Relaxed surfaces of W3C2Pt2 (P63/mmc)

Miller indices refer to the conventional cell with roughly a = 2.9 Å, c = 24.9 Å. A slab's termination, or an adsorbate's site, needn't be the most stable one. Unless it was free, the lattice is the bulk crystal's, which may come from another functional.

A (0001) slab (4 C, 4 Pt and 6 W atoms), relaxed in r2SCAN:
14
Lattice="2.88 0 0 -1.44 2.4941 0 0 0 36.9812" pbc="T T F"
Pt 0 1.663 7.397
W 0 0 9.501
C 0 1.663 10.898
W 0 0 12.329
C 0 1.663 13.763
W 0 0 15.155
Pt 0 1.663 17.292
Pt 1.44 0.831 19.689
W 0 0 21.827
C 1.44 0.831 23.219
W 0 0 24.652
C 1.44 0.831 26.084
W 0 0 27.48
Pt 1.44 0.831 29.584

A (0001) slab with Pt2 beyond the crystal's formula (4 C, 6 Pt and 6 W atoms), relaxed in r2SCAN:
16
Lattice="2.88 0 0 -1.44 2.4941 0 0 0 41.7839" pbc="T T F"
Pt 1.44 0.831 7.499
Pt 0 1.663 9.806
W 0 0 11.905
C 0 1.663 13.301
W 0 0 14.731
C 0 1.663 16.164
W 0 0 17.557
Pt 0 1.663 19.694
Pt 1.44 0.831 22.09
W 0 0 24.227
C 1.44 0.831 25.62
W 0 0 27.053
C 1.44 0.831 28.483
W 0 0 29.879
Pt 1.44 0.831 31.978
Pt 0 1.663 34.285
